Relaxed surfaces of In2Ga4S9 (P-4n2)

Miller indices refer to the conventional cell with roughly a = 11.3 Å, c = 5.3 Å. A slab's termination, or an adsorbate's site, needn't be the most stable one. Unless it was free, the lattice is the bulk crystal's, which may come from another functional.

A (110) slab (32 Ga, 16 In and 72 S atoms), relaxed in r2SCAN+rVV10:
120
Lattice="10.4999 0 0 0 16.2508 0 0 0 30.5908" pbc="T T F"
S 4.759 10.129 8.025
S 8.366 14.247 8.025
S 0.48 0.112 8.416
S 2.145 8.014 8.416
S 7.799 2.151 8.521
S 2.681 2.769 8.465
S 10.443 5.357 8.465
S 5.326 5.974 8.521
S 7.996 8.203 8.525
S 0.006 10.982 8.459
S 2.619 13.395 8.459
S 5.129 16.174 8.525
Ga 8.787 0.025 8.775
Ga 4.338 8.1 8.775
In 2.513 10.774 8.818
In 0.112 13.602 8.818
Ga 1.497 1.5 9.834
In 9.209 3.852 9.844
In 3.916 4.273 9.844
Ga 1.128 6.625 9.834
Ga 9.177 9.618 9.752
Ga 3.948 14.758 9.752
Ga 6.191 1.258 9.934
Ga 6.934 6.868 9.934
S 7.775 10.89 11.042
S 5.349 13.486 11.042
S 7.835 0.018 11.148
S 5.289 8.107 11.148
S 10.443 8.166 11.243
S 2.682 16.21 11.243
S 2.727 10.591 11.305
S 10.398 13.785 11.305
S 0.16 2.569 11.39
S 5.322 2.77 11.37
S 7.803 5.355 11.37
S 2.465 5.557 11.39
Ga 6.537 9.605 12.508
Ga 6.588 14.771 12.508
Ga 9.182 1.29 12.651
Ga 3.957 1.396 12.691
Ga 9.168 6.73 12.691
Ga 3.943 6.835 12.651
Ga 1.278 9.569 12.683
Ga 1.347 14.807 12.683
In 3.969 12.212 12.761
In 9.156 12.165 12.761
S 8.036 2.761 13.809
S 5.089 5.365 13.809
S 7.904 8.247 13.812
S 5.221 16.129 13.812
S 2.696 2.743 13.86
S 10.429 5.383 13.86
S 2.732 8.293 13.934
S 10.393 16.084 13.934
S 5.418 10.729 14.009
S 7.707 13.647 14.009
S 0.018 10.679 14.08
S 2.607 13.697 14.08
In 1.258 1.442 15.328
In 6.617 1.442 15.263
In 1.367 6.683 15.328
In 6.508 6.683 15.263
S 7.857 10.679 16.511
S 5.268 13.697 16.511
S 2.457 10.729 16.582
S 0.168 13.647 16.582
S 5.179 2.743 16.731
S 7.946 5.383 16.731
S 5.143 8.293 16.657
S 7.982 16.084 16.657
S 10.339 2.761 16.782
S 2.786 5.365 16.782
S 10.471 8.247 16.779
S 2.654 16.129 16.779
In 3.906 12.212 17.83
In 9.219 12.165 17.83
Ga 9.193 1.29 17.94
Ga 3.918 1.396 17.9
Ga 9.207 6.73 17.9
Ga 3.932 6.835 17.94
Ga 6.597 9.569 17.908
Ga 6.528 14.807 17.908
Ga 1.338 9.605 18.083
Ga 1.287 14.771 18.083
S 7.715 2.569 19.201
S 2.553 2.77 19.22
S 0.072 5.355 19.22
S 5.41 5.557 19.201
S 7.932 8.166 19.348
S 5.148 10.591 19.286
S 7.977 13.785 19.286
S 5.193 16.21 19.348
S 0.04 0.018 19.442
S 2.585 8.107 19.442
S 0.099 10.89 19.548
S 2.526 13.486 19.548
Ga 1.684 1.258 20.656
In 9.166 3.852 20.746
In 3.959 4.273 20.746
Ga 0.941 6.868 20.656
Ga 6.378 1.5 20.757
Ga 6.747 6.625 20.757
Ga 9.198 9.618 20.839
Ga 3.927 14.758 20.839
Ga 9.588 0.025 21.816
Ga 3.537 8.1 21.816
In 5.361 10.774 21.773
In 7.763 13.602 21.773
S 0.076 2.151 22.069
S 5.193 2.769 22.126
S 7.931 5.357 22.126
S 2.549 5.974 22.069
S 10.379 8.203 22.066
S 7.869 10.982 22.132
S 5.256 13.395 22.132
S 2.746 16.174 22.066
S 7.395 0.112 22.175
S 5.73 8.014 22.175
S 3.116 10.129 22.566
S 10.009 14.247 22.566

A (110) slab (32 Ga, 16 In and 72 S atoms), relaxed in r2SCAN+rVV10 with the first 42 atoms held:
120
Lattice="10.4999 0 0 0 16.2508 0 0 0 29.2754" pbc="T T F"
S 0.102 2.662 11.402
S 5.352 2.662 11.402
S 2.523 5.463 11.402
S 7.773 5.463 11.402
Ga 1.335 9.582 12.6
Ga 6.585 9.582 12.6
In 3.937 12.188 12.649
In 9.187 12.188 12.649
Ga 1.29 14.794 12.6
Ga 6.54 14.794 12.6
Ga 3.96 1.367 12.69
Ga 9.21 1.367 12.69
Ga 3.915 6.758 12.69
Ga 9.165 6.758 12.69
S 2.727 2.747 13.852
S 7.977 2.747 13.852
S 5.148 5.378 13.852
S 10.398 5.378 13.852
S 2.727 8.295 13.895
S 7.977 8.295 13.895
S 5.148 16.082 13.895
S 10.398 16.082 13.895
S 0.102 10.745 13.98
S 5.352 10.745 13.98
S 2.523 13.631 13.98
S 7.773 13.631 13.98
In 1.312 1.417 15.295
In 6.562 1.417 15.295
In 1.312 6.709 15.295
In 6.562 6.709 15.295
S 2.523 10.745 16.611
S 7.773 10.745 16.611
S 0.102 13.631 16.611
S 5.352 13.631 16.611
S 5.148 2.747 16.739
S 10.398 2.747 16.739
S 2.727 5.378 16.739
S 7.977 5.378 16.739
S 5.148 8.295 16.696
S 10.398 8.295 16.696
S 2.727 16.082 16.696
S 7.977 16.082 16.696
In 0.071 14.394 6.685
In 5.931 14.228 6.917
In 7.303 10.912 7.384
S 10.408 10.704 8.269
S 4.517 10.801 8.301
S 8.25 13.765 8.268
S 2.6 13.944 8.283
S 7.668 2.637 8.467
S 2.559 2.695 8.481
S 0 5.484 8.483
S 5.423 5.568 8.461
S 2.524 7.934 8.464
S 7.885 8.211 8.531
S 5.167 0.079 8.565
S 10.408 0.249 8.573
In 2.14 11.588 8.764
Ga 3.966 9.105 9.617
Ga 6.476 1.416 9.837
Ga 1.303 1.496 9.816
In 9.149 4.004 9.823
In 4.001 4.127 9.814
Ga 1.361 6.606 9.789
Ga 6.746 6.717 9.786
Ga 9.298 9.439 9.776
Ga 3.931 14.935 9.808
Ga 9.257 15.012 9.781
S 7.83 10.774 11.033
S 0.106 13.602 11.05
S 5.33 13.571 11.025
S 2.688 10.609 11.098
S 2.605 0.011 11.241
S 0.046 8.109 11.237
S 5.313 8.09 11.212
S 7.849 16.244 11.24
In 3.937 12.188 17.936
In 9.187 12.188 17.936
Ga 3.945 1.339 17.955
Ga 9.195 1.34 17.954
Ga 3.93 6.786 17.955
Ga 9.18 6.786 17.955
Ga 1.362 9.506 17.994
Ga 6.612 9.505 17.994
Ga 1.262 14.871 17.994
Ga 6.513 14.871 17.993
S 2.52 2.591 19.233
S 7.769 2.591 19.234
S 0.105 5.534 19.234
S 5.355 5.534 19.234
S 2.702 8.218 19.446
S 7.952 8.218 19.446
S 0.256 10.861 19.43
S 5.506 10.861 19.43
S 2.368 13.515 19.43
S 7.618 13.515 19.43
S 5.172 16.158 19.446
S 10.422 16.158 19.446
Ga 1.383 1.306 20.803
Ga 6.634 1.306 20.803
In 3.937 4.062 20.756
In 9.187 4.063 20.756
Ga 1.241 6.819 20.804
Ga 6.491 6.819 20.804
Ga 4.268 9.695 20.926
Ga 9.518 9.695 20.926
Ga 3.605 14.68 20.927
Ga 8.855 14.68 20.927
S 3.21 11.448 21.981
S 8.46 11.448 21.981
S 4.661 12.926 21.983
S 9.912 12.926 21.983
S 0.171 2.657 22.094
S 5.42 2.657 22.095
S 2.454 5.468 22.095
S 7.704 5.468 22.095
S 0.078 8.191 22.133
S 5.329 8.191 22.134
S 2.547 16.186 22.133
S 7.797 16.186 22.134

A (301) slab (32 Ga, 16 In and 72 S atoms), relaxed in r2SCAN+rVV10 with the first 40 atoms held:
120
Lattice="11.4911 0 0 0 19.4962 0 0 0 26.7844" pbc="T T F"
Ga 9.494 0.668 12.457
Ga 0.063 3.965 12.469
In 1.871 7.174 12.486
Ga 7.743 10.416 12.457
Ga 5.682 13.713 12.469
In 3.874 16.922 12.486
Ga 1.997 0.593 12.56
In 7.617 3.872 12.558
Ga 5.809 7.118 12.602
Ga 3.748 10.341 12.56
In 9.62 13.621 12.558
Ga 11.428 16.866 12.602
S 7.748 8.216 13.112
S 9.489 17.964 13.112
S 3.795 1.68 13.162
S 1.951 11.428 13.162
S 7.696 1.574 13.308
S 0 1.709 13.296
S 5.655 5.062 13.327
S 9.728 5.092 13.285
S 9.54 11.322 13.308
S 5.746 11.457 13.296
S 0.09 14.81 13.327
S 7.508 14.84 13.285
S 2.002 4.787 13.359
S 3.983 8.239 13.426
S 11.401 8.27 13.384
S 3.743 14.535 13.359
S 1.763 17.987 13.426
S 5.836 18.018 13.384
In 3.874 1.667 15.581
Ga 9.494 4.909 15.552
Ga 0.063 8.206 15.564
In 1.871 11.415 15.581
Ga 7.743 14.657 15.552
Ga 5.682 17.954 15.564
Ga 11.428 1.611 15.696
In 7.617 8.114 15.652
Ga 5.809 11.359 15.696
In 9.62 17.862 15.652
S 6.275 9.731 7.315
S 10.529 11.223 7.637
S 11.32 15.212 7.736
S 5.601 5.407 7.786
In 8.615 9.769 8.25
S 6.016 1.345 8.313
S 9.259 7.412 8.54
S 7.823 17.198 8.557
Ga 10.724 13.126 8.708
Ga 0.128 19.412 8.725
Ga 6.09 3.446 9.04
Ga 7.423 6.335 9.041
In 7.82 0.02 9.206
Ga 9.64 16.082 9.193
Ga 5.655 9.843 9.403
Ga 4.142 6.05 9.591
Ga 1.312 15.646 9.618
S 7.976 4.281 10.017
S 2.196 6.997 9.979
S 9.062 14.013 10.046
S 3.343 16.452 10.01
S 9.782 1.017 10.226
S 3.583 10.351 10.239
S 2.125 0.513 10.274
In 2.23 2.929 10.257
S 0.114 4.022 10.265
S 5.824 7.533 10.322
S 7.464 10.854 10.297
S 1.035 13.442 10.305
S 5.57 13.729 10.27
S 11.292 17.235 10.338
In 3.358 12.869 10.371
S 4.384 3.953 10.562
Ga 1.947 4.928 15.732
Ga 3.871 14.594 15.699
S 1.875 15.445 16.102
S 5.57 9.235 16.225
S 9.544 2.74 16.251
S 5.815 2.876 16.275
S 3.924 5.814 16.29
S 7.662 5.807 16.334
S 7.69 12.472 16.251
S 11.419 12.616 16.298
S 9.581 15.547 16.325
S 0.16 19.013 16.291
S 11.474 5.987 16.415
S 9.708 9.308 16.403
S 5.777 15.725 16.407
S 7.513 19.065 16.379
S 1.785 2.757 16.5
S 3.977 12.459 16.528
S 1.808 9.147 16.609
S 3.832 18.834 16.606
In 3.696 7.662 17.808
In 2.098 16.949 17.897
Ga 6.263 2.569 18.366
Ga 10.965 12.258 18.377
Ga 7.781 18.91 18.74
Ga 9.467 9.106 18.757
In 9.522 2.807 18.942
In 7.663 12.468 18.944
Ga 11.271 5.982 19.037
Ga 6.06 15.759 19.025
Ga 4.121 19.042 19.032
Ga 1.652 9.263 19.126
S 3.835 9.644 19.255
S 7.572 10.081 19.337
S 9.625 0.435 19.351
S 2.087 0.387 19.471
S 7.442 3.992 19.466
S 1.724 7.041 19.516
S 9.427 7.046 19.546
S 5.654 13.671 19.549
S 9.741 13.652 19.471
S 4.105 16.831 19.536
S 7.898 16.832 19.499
S 5.952 0.679 19.62
S 0.097 3.882 19.556
S 11.304 10.402 19.673
S 0.999 18.119 19.684
